Relaxed structures from a DFT study of an adlayer of N(CH3)2 on Hf/N-terminated HfN(100)

They can include metastable forms and reference structures, such as a clean host or a free molecule. Learned potentials proposed many of the starting structures, and made any amorphous part.

A slab (C2H6Hf40N41), relaxed in rev-vdW-DF2 with the first 40 atoms held:
89
Lattice="10.1277 0 0 0 10.1277 0 0 0 25" pbc="T T F"
N 0.01 0 6
Hf 5.074 0 6
N 3.048 1.013 6
Hf 8.112 1.013 6
Hf 1.023 2.026 6
N 6.087 2.026 6
Hf 4.061 3.038 6
N 9.125 3.038 6
N 2.035 4.051 6
Hf 7.099 4.051 6
Hf 0.01 5.064 6
N 5.074 5.064 6
Hf 3.048 6.077 6
N 8.112 6.077 6
N 1.023 7.089 6
Hf 6.087 7.089 6
N 4.061 8.102 6
Hf 9.125 8.102 6
Hf 2.035 9.115 6
N 7.099 9.115 6
Hf 0.01 0 8.265
N 5.074 0 8.265
Hf 3.048 1.013 8.265
N 8.112 1.013 8.265
N 1.023 2.026 8.265
Hf 6.087 2.026 8.265
N 4.061 3.038 8.265
Hf 9.125 3.038 8.265
Hf 2.035 4.051 8.265
N 7.099 4.051 8.265
N 0.01 5.064 8.265
Hf 5.074 5.064 8.265
N 3.048 6.077 8.265
Hf 8.112 6.077 8.265
Hf 1.023 7.089 8.265
N 6.087 7.089 8.265
Hf 4.061 8.102 8.265
N 9.125 8.102 8.265
N 2.035 9.115 8.265
Hf 7.099 9.115 8.265
Hf 5.089 0.023 10.527
Hf 8.088 1.024 10.527
Hf 1.023 2.026 10.53
Hf 4.086 3.028 10.527
Hf 7.084 4.028 10.527
Hf 0.006 5.066 10.53
Hf 3.046 6.074 10.529
N 1.023 7.089 10.547
Hf 6.087 7.09 10.53
Hf 9.127 8.105 10.529
Hf 2.039 9.113 10.53
N 0.003 0.005 10.559
N 3.051 1.014 10.559
N 6.087 2.026 10.584
N 9.122 3.038 10.559
N 2.043 4.046 10.559
N 5.074 5.063 10.554
N 8.107 6.068 10.558
N 4.066 8.111 10.558
N 7.1 9.116 10.554
Hf 3.039 1.01 12.711
Hf 9.135 3.041 12.711
Hf 2.03 4.056 12.709
Hf 5.069 5.077 12.706
Hf 8.117 6.081 12.708
Hf 1.023 7.09 12.711
Hf 4.056 8.098 12.708
Hf 7.104 9.102 12.706
Hf 0.016 10.123 12.708
N 8.119 1.005 12.811
N 4.055 3.046 12.811
N 7.103 4.059 12.811
N 5.07 10.12 12.811
N 1.023 2.026 12.854
N 0.006 5.064 12.856
N 3.046 6.073 12.855
N 6.087 7.089 12.854
N 9.127 8.106 12.855
N 2.04 9.115 12.856
Hf 6.087 2.026 13.004
N 6.091 2.028 15.095
H 6.747 0.031 15.297
H 5.439 4.026 15.296
C 6.462 0.901 15.919
C 5.724 3.157 15.918
H 5.631 0.566 16.578
H 7.331 1.125 16.576
H 4.858 2.936 16.579
H 6.558 3.492 16.574

A slab (C2H6Hf40N41), relaxed in rev-vdW-DF2 with the first 40 atoms held:
89
Lattice="10.1277 0 0 0 10.1277 0 0 0 25" pbc="T T F"
N 0.01 0 6
Hf 5.074 0 6
N 3.048 1.013 6
Hf 8.112 1.013 6
Hf 1.023 2.026 6
N 6.087 2.026 6
Hf 4.061 3.038 6
N 9.125 3.038 6
N 2.035 4.051 6
Hf 7.099 4.051 6
Hf 0.01 5.064 6
N 5.074 5.064 6
Hf 3.048 6.077 6
N 8.112 6.077 6
N 1.023 7.089 6
Hf 6.087 7.089 6
N 4.061 8.102 6
Hf 9.125 8.102 6
Hf 2.035 9.115 6
N 7.099 9.115 6
Hf 0.01 0 8.265
N 5.074 0 8.265
Hf 3.048 1.013 8.265
N 8.112 1.013 8.265
N 1.023 2.026 8.265
Hf 6.087 2.026 8.265
N 4.061 3.038 8.265
Hf 9.125 3.038 8.265
Hf 2.035 4.051 8.265
N 7.099 4.051 8.265
N 0.01 5.064 8.265
Hf 5.074 5.064 8.265
N 3.048 6.077 8.265
Hf 8.112 6.077 8.265
Hf 1.023 7.089 8.265
N 6.087 7.089 8.265
Hf 4.061 8.102 8.265
N 9.125 8.102 8.265
N 2.035 9.115 8.265
Hf 7.099 9.115 8.265
Hf 8.109 1.015 10.529
Hf 1.021 2.022 10.53
Hf 4.061 3.038 10.53
N 9.125 3.038 10.547
Hf 7.101 4.055 10.53
Hf 0.013 5.062 10.529
Hf 3.059 6.101 10.527
Hf 6.064 7.105 10.526
Hf 9.125 8.102 10.53
Hf 2.059 9.1 10.527
Hf 5.063 10.103 10.527
N 3.049 1.01 10.559
N 6.082 2.018 10.559
N 2.04 4.059 10.559
N 5.073 5.067 10.559
N 8.104 6.082 10.558
N 1.024 7.089 10.554
N 4.061 8.102 10.583
N 7.098 9.115 10.554
N 0.018 10.123 10.559
Hf 0.005 0.005 12.708
Hf 3.046 1.022 12.711
Hf 6.091 2.032 12.709
Hf 9.125 3.039 12.711
Hf 2.031 4.045 12.708
Hf 5.077 5.055 12.712
Hf 8.117 6.072 12.708
Hf 1.01 7.085 12.706
Hf 7.113 9.12 12.706
N 5.081 0.006 12.811
N 3.041 6.071 12.811
N 6.096 7.086 12.81
N 2.028 9.119 12.812
N 8.108 1.015 12.856
N 1.023 2.022 12.855
N 4.061 3.038 12.854
N 7.1 4.055 12.856
N 0.014 5.062 12.855
N 9.125 8.102 12.854
Hf 4.062 8.1 13.003
N 4.067 8.096 15.094
H 2.1 7.359 15.302
H 6.071 8.732 15.294
C 2.931 7.751 15.918
C 5.179 8.519 15.914
H 2.533 8.621 16.483
H 4.958 9.445 16.488
H 5.479 7.741 16.649
H 3.176 6.962 16.662

A slab (C2H6Hf40N41), relaxed in rev-vdW-DF2 with the first 40 atoms held:
89
Lattice="10.1277 0 0 0 10.1277 0 0 0 25" pbc="T T F"
N 0.01 0 6
Hf 5.074 0 6
N 3.048 1.013 6
Hf 8.112 1.013 6
Hf 1.023 2.026 6
N 6.087 2.026 6
Hf 4.061 3.038 6
N 9.125 3.038 6
N 2.035 4.051 6
Hf 7.099 4.051 6
Hf 0.01 5.064 6
N 5.074 5.064 6
Hf 3.048 6.077 6
N 8.112 6.077 6
N 1.023 7.089 6
Hf 6.087 7.089 6
N 4.061 8.102 6
Hf 9.125 8.102 6
Hf 2.035 9.115 6
N 7.099 9.115 6
Hf 0.01 0 8.265
N 5.074 0 8.265
Hf 3.048 1.013 8.265
N 8.112 1.013 8.265
N 1.023 2.026 8.265
Hf 6.087 2.026 8.265
N 4.061 3.038 8.265
Hf 9.125 3.038 8.265
Hf 2.035 4.051 8.265
N 7.099 4.051 8.265
N 0.01 5.064 8.265
Hf 5.074 5.064 8.265
N 3.048 6.077 8.265
Hf 8.112 6.077 8.265
Hf 1.023 7.089 8.265
N 6.087 7.089 8.265
Hf 4.061 8.102 8.265
N 9.125 8.102 8.265
N 2.035 9.115 8.265
Hf 7.099 9.115 8.265
N 3.049 1.014 10.549
Hf 8.116 1.015 10.53
Hf 1.023 2.03 10.531
Hf 4.063 3.039 10.532
Hf 7.112 4.075 10.519
Hf 10.116 5.077 10.532
Hf 3.05 6.076 10.533
Hf 6.108 7.077 10.532
Hf 9.115 8.084 10.527
Hf 2.034 9.117 10.529
Hf 5.072 10.123 10.526
N 6.092 2.034 10.559
N 9.124 3.043 10.557
N 2.027 4.056 10.557
N 5.078 5.064 10.556
N 8.112 6.077 10.582
N 1.022 7.089 10.558
N 4.069 8.098 10.556
N 7.1 9.114 10.559
N 0.007 10.122 10.559
Hf 0.015 0.006 12.71
Hf 3.049 1.014 12.711
Hf 6.081 2.022 12.705
Hf 9.125 3.025 12.717
Hf 2.04 4.049 12.707
Hf 5.062 5.056 12.718
Hf 1.037 7.098 12.711
Hf 4.059 8.107 12.707
Hf 7.098 9.13 12.71
N 7.09 4.033 12.766
N 0.013 5.065 12.82
N 6.088 7.096 12.819
N 9.132 8.111 12.823
N 8.111 1.014 12.853
N 1.025 2.031 12.859
N 4.065 3.037 12.855
N 3.049 6.08 12.859
N 2.034 9.118 12.855
N 5.073 10.126 12.852
Hf 8.113 6.08 12.954
N 7.917 5.704 15.056
H 8.424 3.623 15.269
H 5.952 4.846 15.255
H 9.786 4.797 15.409
H 6.06 6.642 15.393
C 8.72 4.658 15.638
C 6.593 5.71 15.627
H 8.61 4.601 16.74
H 6.605 5.588 16.729

A slab (C2H6Hf40N41), relaxed in rev-vdW-DF2 with the first 40 atoms held:
89
Lattice="10.1277 0 0 0 10.1277 0 0 0 25" pbc="T T F"
N 0.01 0 6
Hf 5.074 0 6
N 3.048 1.013 6
Hf 8.112 1.013 6
Hf 1.023 2.026 6
N 6.087 2.026 6
Hf 4.061 3.038 6
N 9.125 3.038 6
N 2.035 4.051 6
Hf 7.099 4.051 6
Hf 0.01 5.064 6
N 5.074 5.064 6
Hf 3.048 6.077 6
N 8.112 6.077 6
N 1.023 7.089 6
Hf 6.087 7.089 6
N 4.061 8.102 6
Hf 9.125 8.102 6
Hf 2.035 9.115 6
N 7.099 9.115 6
Hf 0.01 0 8.265
N 5.074 0 8.265
Hf 3.048 1.013 8.265
N 8.112 1.013 8.265
N 1.023 2.026 8.265
Hf 6.087 2.026 8.265
N 4.061 3.038 8.265
Hf 9.125 3.038 8.265
Hf 2.035 4.051 8.265
N 7.099 4.051 8.265
N 0.01 5.064 8.265
Hf 5.074 5.064 8.265
N 3.048 6.077 8.265
Hf 8.112 6.077 8.265
Hf 1.023 7.089 8.265
N 6.087 7.089 8.265
Hf 4.061 8.102 8.265
N 9.125 8.102 8.265
N 2.035 9.115 8.265
Hf 7.099 9.115 8.265
Hf 8.108 1.014 10.529
Hf 1.02 2.022 10.529
Hf 4.061 3.038 10.53
N 9.125 3.038 10.547
Hf 7.101 4.054 10.529
Hf 0.013 5.062 10.53
Hf 3.063 6.1 10.527
Hf 6.062 7.1 10.527
Hf 9.125 8.102 10.53
Hf 2.06 9.104 10.526
Hf 5.059 10.104 10.528
N 3.048 1.011 10.554
N 6.082 2.017 10.558
N 2.041 4.059 10.558
N 5.074 5.065 10.554
N 8.104 6.081 10.56
N 1.026 7.09 10.559
N 4.061 8.102 10.584
N 7.096 9.114 10.559
N 0.017 10.123 10.559
Hf 0.004 0.004 12.708
Hf 3.044 1.026 12.706
Hf 6.091 2.03 12.708
Hf 9.125 3.038 12.711
Hf 2.031 4.047 12.708
Hf 5.079 5.051 12.706
Hf 8.118 6.072 12.709
Hf 1.013 7.087 12.712
Hf 7.109 9.117 12.711
N 5.078 0.008 12.812
N 3.045 6.068 12.81
N 6.093 7.082 12.812
N 2.029 9.123 12.81
N 8.108 1.013 12.856
N 1.02 2.022 12.855
N 4.061 3.038 12.854
N 7.101 4.055 12.856
N 0.014 5.063 12.856
N 9.124 8.102 12.854
Hf 4.057 8.101 13.003
N 4.051 8.097 15.095
H 4.653 6.084 15.296
H 3.321 10.067 15.301
C 4.471 6.984 15.914
C 3.724 9.24 15.916
H 5.413 7.191 16.468
H 4.606 9.643 16.46
H 3.704 6.703 16.667
H 2.95 9.002 16.677

A slab (C2H6Hf40N41), relaxed in rev-vdW-DF2 with the first 40 atoms held:
89
Lattice="10.1277 0 0 0 10.1277 0 0 0 25" pbc="T T F"
N 0.01 0 6
Hf 5.074 0 6
N 3.048 1.013 6
Hf 8.112 1.013 6
Hf 1.023 2.026 6
N 6.087 2.026 6
Hf 4.061 3.038 6
N 9.125 3.038 6
N 2.035 4.051 6
Hf 7.099 4.051 6
Hf 0.01 5.064 6
N 5.074 5.064 6
Hf 3.048 6.077 6
N 8.112 6.077 6
N 1.023 7.089 6
Hf 6.087 7.089 6
N 4.061 8.102 6
Hf 9.125 8.102 6
Hf 2.035 9.115 6
N 7.099 9.115 6
Hf 0.01 0 8.265
N 5.074 0 8.265
Hf 3.048 1.013 8.265
N 8.112 1.013 8.265
N 1.023 2.026 8.265
Hf 6.087 2.026 8.265
N 4.061 3.038 8.265
Hf 9.125 3.038 8.265
Hf 2.035 4.051 8.265
N 7.099 4.051 8.265
N 0.01 5.064 8.265
Hf 5.074 5.064 8.265
N 3.048 6.077 8.265
Hf 8.112 6.077 8.265
Hf 1.023 7.089 8.265
N 6.087 7.089 8.265
Hf 4.061 8.102 8.265
N 9.125 8.102 8.265
N 2.035 9.115 8.265
Hf 7.099 9.115 8.265
Hf 8.101 1.012 10.532
Hf 1.014 2.029 10.521
N 6.084 2.022 10.548
Hf 4.069 3.035 10.521
N 9.128 3.042 10.548
Hf 7.11 4.051 10.531
Hf 0.016 5.082 10.542
Hf 3.045 6.095 10.503
Hf 6.077 7.1 10.541
Hf 9.135 8.092 10.541
Hf 2.039 9.097 10.503
Hf 5.068 10.11 10.542
N 3.042 1.006 10.552
N 2.042 4.058 10.552
N 5.072 5.067 10.554
N 8.11 6.079 10.567
N 1.028 7.093 10.608
N 4.056 8.099 10.609
N 7.101 9.113 10.567
N 0.012 10.125 10.554
Hf 10.122 0.016 12.697
Hf 3.051 1.026 12.695
Hf 6.089 2.023 12.708
Hf 9.123 3.04 12.708
Hf 2.033 4.038 12.695
Hf 5.089 5.048 12.697
N 3.072 6.008 12.696
Hf 8.128 6.078 12.728
Hf 7.083 9.113 12.728
N 2.012 9.184 12.696
N 1.02 2.026 12.849
N 4.064 3.038 12.849
N 8.105 1.011 12.858
N 7.106 4.053 12.858
N 0.029 5.075 12.869
Hf 1.091 7.113 12.874
N 6.073 7.084 12.867
Hf 3.992 8.078 12.874
N 9.138 8.108 12.867
N 5.055 10.116 12.869
N 2.538 7.594 14.762
H 3.198 5.595 15.072
H 1.877 9.593 15.072
C 2.901 6.483 15.653
C 2.17 8.704 15.652
H 2.056 6.19 16.311
H 3.747 6.75 16.32
H 1.319 8.437 16.314
H 3.011 8.995 16.316

A slab (C4H12Hf40N42), relaxed in rev-vdW-DF2 with the first 40 atoms held:
98
Lattice="10.1277 0 0 0 10.1277 0 0 0 25" pbc="T T F"
N 0.01 0 6
Hf 5.074 0 6
N 3.048 1.013 6
Hf 8.112 1.013 6
Hf 1.023 2.026 6
N 6.087 2.026 6
Hf 4.061 3.038 6
N 9.125 3.038 6
N 2.035 4.051 6
Hf 7.099 4.051 6
Hf 0.01 5.064 6
N 5.074 5.064 6
Hf 3.048 6.077 6
N 8.112 6.077 6
N 1.023 7.089 6
Hf 6.087 7.089 6
N 4.061 8.102 6
Hf 9.125 8.102 6
Hf 2.035 9.115 6
N 7.099 9.115 6
Hf 0.01 0 8.265
N 5.074 0 8.265
Hf 3.048 1.013 8.265
N 8.112 1.013 8.265
N 1.023 2.026 8.265
Hf 6.087 2.026 8.265
N 4.061 3.038 8.265
Hf 9.125 3.038 8.265
Hf 2.035 4.051 8.265
N 7.099 4.051 8.265
N 0.01 5.064 8.265
Hf 5.074 5.064 8.265
N 3.048 6.077 8.265
Hf 8.112 6.077 8.265
Hf 1.023 7.089 8.265
N 6.087 7.089 8.265
Hf 4.061 8.102 8.265
N 9.125 8.102 8.265
N 2.035 9.115 8.265
Hf 7.099 9.115 8.265
Hf 8.112 1.013 10.529
Hf 1.036 2.046 10.525
Hf 4.037 3.05 10.523
Hf 7.101 4.052 10.528
Hf 0.041 5.051 10.522
Hf 3.048 6.077 10.526
Hf 6.056 7.102 10.521
Hf 9.123 8.101 10.528
Hf 2.06 9.103 10.523
Hf 5.061 10.107 10.525
N 0.023 0.004 10.567
N 3.048 1.013 10.556
N 6.074 2.022 10.567
N 9.13 3.04 10.553
N 2.039 4.056 10.583
N 5.072 5.064 10.56
N 8.112 6.077 10.569
N 1.024 7.089 10.56
N 4.058 8.097 10.583
N 7.095 9.113 10.553
Hf 3.048 1.013 12.701
Hf 6.098 2.027 12.706
Hf 9.114 3.033 12.709
Hf 5.087 5.054 12.708
Hf 8.112 6.076 12.706
Hf 1.01 7.099 12.708
Hf 7.111 9.12 12.709
Hf 10.126 10.126 12.706
N 5.078 0.007 12.815
N 1.018 2.018 12.813
N 4.066 3.027 12.817
N 0.006 5.071 12.807
N 3.048 6.076 12.773
N 6.092 7.082 12.806
N 2.031 9.126 12.818
N 8.112 1.012 12.861
N 7.102 4.056 12.86
N 9.123 8.097 12.86
Hf 2.04 4.055 12.995
Hf 4.056 8.097 12.995
N 2.03 4.101 15.085
N 4.072 8.03 15.085
H 4.543 5.978 15.268
H 1.52 6.141 15.29
H 2.897 2.201 15.353
H 3.239 9.941 15.377
C 4.622 6.925 15.839
C 2.312 2.952 15.916
C 1.471 5.189 15.857
C 3.808 9.172 15.931
H 0.407 5.022 16.14
H 5.693 7.068 16.107
H 1.394 2.443 16.287
H 4.734 9.659 16.311
H 2.917 3.224 16.807
H 2.037 5.361 16.795
H 4.067 6.757 16.785
H 3.197 8.897 16.817

A slab (C4H12Hf40N42), relaxed in rev-vdW-DF2 with the first 40 atoms held:
98
Lattice="10.1277 0 0 0 10.1277 0 0 0 25" pbc="T T F"
N 0.01 0 6
Hf 5.074 0 6
N 3.048 1.013 6
Hf 8.112 1.013 6
Hf 1.023 2.026 6
N 6.087 2.026 6
Hf 4.061 3.038 6
N 9.125 3.038 6
N 2.035 4.051 6
Hf 7.099 4.051 6
Hf 0.01 5.064 6
N 5.074 5.064 6
Hf 3.048 6.077 6
N 8.112 6.077 6
N 1.023 7.089 6
Hf 6.087 7.089 6
N 4.061 8.102 6
Hf 9.125 8.102 6
Hf 2.035 9.115 6
N 7.099 9.115 6
Hf 0.01 0 8.265
N 5.074 0 8.265
Hf 3.048 1.013 8.265
N 8.112 1.013 8.265
N 1.023 2.026 8.265
Hf 6.087 2.026 8.265
N 4.061 3.038 8.265
Hf 9.125 3.038 8.265
Hf 2.035 4.051 8.265
N 7.099 4.051 8.265
N 0.01 5.064 8.265
Hf 5.074 5.064 8.265
N 3.048 6.077 8.265
Hf 8.112 6.077 8.265
Hf 1.023 7.089 8.265
N 6.087 7.089 8.265
Hf 4.061 8.102 8.265
N 9.125 8.102 8.265
N 2.035 9.115 8.265
Hf 7.099 9.115 8.265
Hf 5.074 0 10.528
N 3.047 1.015 10.549
Hf 8.114 1.011 10.529
Hf 1.039 2.054 10.522
Hf 4.038 3.047 10.525
Hf 7.116 4.075 10.524
Hf 0.01 5.064 10.529
Hf 3.032 6.052 10.523
Hf 6.109 7.081 10.525
Hf 9.108 8.074 10.522
Hf 2.033 9.116 10.529
N 7.101 9.113 10.549
N 0.01 0 10.567
N 6.084 2.039 10.566
N 9.128 3.039 10.56
N 2.031 4.055 10.584
N 5.074 5.064 10.562
N 8.116 6.072 10.584
N 1.019 7.089 10.56
N 4.063 8.089 10.566
Hf 0.01 0 12.706
Hf 3.054 1 12.705
Hf 6.089 2.015 12.705
Hf 9.118 3.025 12.708
Hf 5.074 5.064 12.705
Hf 1.029 7.103 12.708
Hf 4.058 8.113 12.705
Hf 7.093 9.128 12.705
N 1.021 2.019 12.814
N 4.069 3.036 12.813
N 7.092 4.043 12.809
N 0.01 5.064 12.78
N 3.056 6.085 12.809
N 6.078 7.093 12.812
N 9.126 8.109 12.814
N 5.074 0 12.861
N 8.115 1.013 12.86
N 2.032 9.115 12.86
Hf 2.03 4.048 12.997
Hf 8.117 6.081 12.996
N 2.028 4.1 15.087
N 8.115 6.036 15.087
H 8.962 4.112 15.29
H 1.155 6.015 15.281
H 2.598 2.088 15.364
H 7.575 8.057 15.356
C 2.537 3.039 15.926
C 8.337 4.832 15.855
C 1.788 5.304 15.851
C 7.609 7.105 15.918
H 7.392 4.311 16.132
H 2.724 5.837 16.131
H 3.558 3.248 16.32
H 6.579 6.913 16.295
H 1.882 2.853 16.803
H 8.884 5.039 16.798
H 1.238 5.093 16.791
H 8.254 7.28 16.806

A slab (C4H12Hf40N42), relaxed in rev-vdW-DF2 with the first 40 atoms held:
98
Lattice="10.1277 0 0 0 10.1277 0 0 0 25" pbc="T T F"
N 0.01 0 6
Hf 5.074 0 6
N 3.048 1.013 6
Hf 8.112 1.013 6
Hf 1.023 2.026 6
N 6.087 2.026 6
Hf 4.061 3.038 6
N 9.125 3.038 6
N 2.035 4.051 6
Hf 7.099 4.051 6
Hf 0.01 5.064 6
N 5.074 5.064 6
Hf 3.048 6.077 6
N 8.112 6.077 6
N 1.023 7.089 6
Hf 6.087 7.089 6
N 4.061 8.102 6
Hf 9.125 8.102 6
Hf 2.035 9.115 6
N 7.099 9.115 6
Hf 0.01 0 8.265
N 5.074 0 8.265
Hf 3.048 1.013 8.265
N 8.112 1.013 8.265
N 1.023 2.026 8.265
Hf 6.087 2.026 8.265
N 4.061 3.038 8.265
Hf 9.125 3.038 8.265
Hf 2.035 4.051 8.265
N 7.099 4.051 8.265
N 0.01 5.064 8.265
Hf 5.074 5.064 8.265
N 3.048 6.077 8.265
Hf 8.112 6.077 8.265
Hf 1.023 7.089 8.265
N 6.087 7.089 8.265
Hf 4.061 8.102 8.265
N 9.125 8.102 8.265
N 2.035 9.115 8.265
Hf 7.099 9.115 8.265
Hf 8.109 1.013 10.527
Hf 1.023 2.021 10.529
Hf 4.063 3.043 10.529
Hf 7.104 4.051 10.528
Hf 0.03 5.084 10.519
Hf 3.037 6.11 10.53
Hf 6.059 7.099 10.521
Hf 9.153 8.092 10.519
Hf 2.046 9.081 10.53
Hf 5.054 10.108 10.52
N 3.045 1.004 10.561
N 6.081 2.017 10.553
N 9.132 3.047 10.553
N 2.039 4.06 10.56
N 5.066 5.071 10.56
N 8.109 6.082 10.566
N 1.025 7.089 10.588
N 4.059 8.103 10.587
N 7.103 9.11 10.565
N 0.018 10.121 10.56
Hf 0.004 0.018 12.704
Hf 3.048 1.028 12.706
Hf 6.092 2.033 12.706
Hf 9.12 3.031 12.706
Hf 2.038 4.036 12.705
Hf 5.083 5.047 12.706
Hf 8.107 6.067 12.704
Hf 7.106 9.126 12.701
N 5.078 0.014 12.796
N 0.008 5.048 12.796
N 3.049 6.065 12.809
N 6.099 7.082 12.798
N 9.113 8.112 12.796
N 2.036 9.127 12.807
N 8.107 1.008 12.861
N 1.021 2.024 12.858
N 4.065 3.039 12.859
N 7.106 4.057 12.862
Hf 0.998 7.083 13.007
Hf 4.073 8.104 12.997
N 0.844 7.043 15.084
N 4.24 8.166 15.08
H 1.625 5.091 15.287
H 4.861 6.166 15.343
H 0.034 8.983 15.288
H 3.345 10.062 15.314
C 1.251 5.928 15.907
C 4.869 7.138 15.874
C 0.378 8.134 15.909
C 4.014 9.364 15.854
H 5.934 7.362 16.119
H 4.952 9.921 16.084
H 0.413 5.527 16.519
H 9.645 7.839 16.549
H 2.071 6.198 16.605
H 1.17 8.521 16.584
H 4.342 6.977 16.838
H 3.52 9.143 16.823

A slab (C4H12Hf40N42), relaxed in rev-vdW-DF2 with the first 40 atoms held:
98
Lattice="10.1277 0 0 0 10.1277 0 0 0 25" pbc="T T F"
N 0.01 0 6
Hf 5.074 0 6
N 3.048 1.013 6
Hf 8.112 1.013 6
Hf 1.023 2.026 6
N 6.087 2.026 6
Hf 4.061 3.038 6
N 9.125 3.038 6
N 2.035 4.051 6
Hf 7.099 4.051 6
Hf 0.01 5.064 6
N 5.074 5.064 6
Hf 3.048 6.077 6
N 8.112 6.077 6
N 1.023 7.089 6
Hf 6.087 7.089 6
N 4.061 8.102 6
Hf 9.125 8.102 6
Hf 2.035 9.115 6
N 7.099 9.115 6
Hf 0.01 0 8.265
N 5.074 0 8.265
Hf 3.048 1.013 8.265
N 8.112 1.013 8.265
N 1.023 2.026 8.265
Hf 6.087 2.026 8.265
N 4.061 3.038 8.265
Hf 9.125 3.038 8.265
Hf 2.035 4.051 8.265
N 7.099 4.051 8.265
N 0.01 5.064 8.265
Hf 5.074 5.064 8.265
N 3.048 6.077 8.265
Hf 8.112 6.077 8.265
Hf 1.023 7.089 8.265
N 6.087 7.089 8.265
Hf 4.061 8.102 8.265
N 9.125 8.102 8.265
N 2.035 9.115 8.265
Hf 7.099 9.115 8.265
Hf 8.112 1.013 10.529
Hf 1.036 2.046 10.525
Hf 4.037 3.05 10.523
Hf 7.101 4.052 10.528
Hf 0.041 5.051 10.522
Hf 3.048 6.077 10.527
Hf 6.056 7.102 10.522
Hf 9.123 8.101 10.528
Hf 2.06 9.103 10.523
Hf 5.061 10.107 10.525
N 0.023 0.004 10.567
N 3.048 1.013 10.556
N 6.074 2.022 10.567
N 9.13 3.04 10.553
N 2.039 4.056 10.583
N 5.072 5.064 10.561
N 8.112 6.077 10.569
N 1.024 7.089 10.561
N 4.058 8.098 10.583
N 7.095 9.113 10.553
Hf 3.048 1.013 12.701
Hf 6.099 2.027 12.706
Hf 9.114 3.033 12.709
Hf 5.087 5.054 12.708
Hf 8.112 6.076 12.706
Hf 1.01 7.099 12.708
Hf 7.11 9.12 12.709
Hf 10.126 10.126 12.706
N 5.078 0.008 12.812
N 1.018 2.017 12.811
N 4.066 3.027 12.815
N 0.006 5.07 12.809
N 3.048 6.076 12.774
N 6.09 7.083 12.809
N 2.03 9.126 12.816
N 8.112 1.013 12.861
N 7.102 4.056 12.86
N 9.123 8.097 12.86
Hf 2.041 4.055 12.995
Hf 4.056 8.098 12.996
N 2.04 4.086 15.086
N 4.055 8.056 15.086
H 2.964 2.211 15.335
H 4.593 6.024 15.297
H 1.478 6.11 15.308
H 3.153 9.941 15.345
C 2.352 2.935 15.904
C 1.466 5.156 15.871
C 4.616 6.975 15.866
C 3.748 9.202 15.913
H 0.412 4.961 16.171
H 5.672 7.156 16.168
H 1.447 2.393 16.262
H 4.655 9.728 16.287
H 2.942 3.214 16.802
H 2.043 5.338 16.801
H 4.035 6.793 16.793
H 3.144 8.921 16.801

A slab (C6H18Hf40N43), relaxed in rev-vdW-DF2 with the first 40 atoms held:
107
Lattice="10.1277 0 0 0 10.1277 0 0 0 25" pbc="T T F"
N 0.01 0 6
Hf 5.074 0 6
N 3.048 1.013 6
Hf 8.112 1.013 6
Hf 1.023 2.026 6
N 6.087 2.026 6
Hf 4.061 3.038 6
N 9.125 3.038 6
N 2.035 4.051 6
Hf 7.099 4.051 6
Hf 0.01 5.064 6
N 5.074 5.064 6
Hf 3.048 6.077 6
N 8.112 6.077 6
N 1.023 7.089 6
Hf 6.087 7.089 6
N 4.061 8.102 6
Hf 9.125 8.102 6
Hf 2.035 9.115 6
N 7.099 9.115 6
Hf 0.01 0 8.265
N 5.074 0 8.265
Hf 3.048 1.013 8.265
N 8.112 1.013 8.265
N 1.023 2.026 8.265
Hf 6.087 2.026 8.265
N 4.061 3.038 8.265
Hf 9.125 3.038 8.265
Hf 2.035 4.051 8.265
N 7.099 4.051 8.265
N 0.01 5.064 8.265
Hf 5.074 5.064 8.265
N 3.048 6.077 8.265
Hf 8.112 6.077 8.265
Hf 1.023 7.089 8.265
N 6.087 7.089 8.265
Hf 4.061 8.102 8.265
N 9.125 8.102 8.265
N 2.035 9.115 8.265
Hf 7.099 9.115 8.265
Hf 5.074 0 10.528
Hf 8.146 0.996 10.52
Hf 1.025 2.03 10.525
Hf 4.033 3.049 10.519
Hf 7.114 4.075 10.52
Hf 0.01 5.064 10.522
Hf 3.034 6.053 10.52
Hf 6.115 7.079 10.519
Hf 9.123 8.098 10.526
Hf 2.001 9.132 10.52
N 0.01 0 10.59
N 3.045 1.012 10.553
N 6.093 2.034 10.576
N 9.126 3.037 10.562
N 2.029 4.051 10.586
N 5.074 5.064 10.556
N 8.119 6.077 10.586
N 1.022 7.091 10.562
N 4.054 8.094 10.576
N 7.103 9.115 10.553
Hf 3.063 1.006 12.704
Hf 6.082 2.017 12.702
Hf 9.119 3.039 12.702
Hf 5.074 5.064 12.702
Hf 1.029 7.089 12.702
Hf 4.066 8.111 12.702
Hf 7.085 9.121 12.704
N 8.113 1.019 12.82
N 1.024 2.029 12.772
N 4.067 3.035 12.81
N 7.094 4.043 12.812
N 0.01 5.064 12.784
N 3.054 6.085 12.812
N 6.081 7.093 12.81
N 9.124 8.099 12.772
N 2.035 9.108 12.82
N 5.074 0 12.868
Hf 0.01 0 13.024
Hf 2.032 4.046 12.997
Hf 8.116 6.082 12.997
N 0.011 0.002 15.111
N 2.032 4.046 15.085
N 8.117 6.083 15.085
H 8.8 1.622 15.327
H 2.519 2.008 15.331
H 8.999 4.182 15.332
H 1.143 5.945 15.331
H 7.638 8.124 15.329
H 1.351 8.511 15.329
C 9.414 0.943 15.942
C 2.57 2.967 15.883
C 8.348 4.894 15.876
C 1.797 5.236 15.875
C 7.584 7.165 15.883
C 0.739 9.192 15.944
H 7.41 4.356 16.143
H 2.733 5.777 16.141
H 3.632 3.127 16.177
H 6.522 7.01 16.178
H 8.721 0.427 16.643
H 10.094 1.565 16.562
H 0.06 8.572 16.567
H 1.433 9.71 16.641
H 1.992 2.82 16.819
H 1.274 5 16.825
H 8.871 5.128 16.826
H 8.164 7.311 16.818
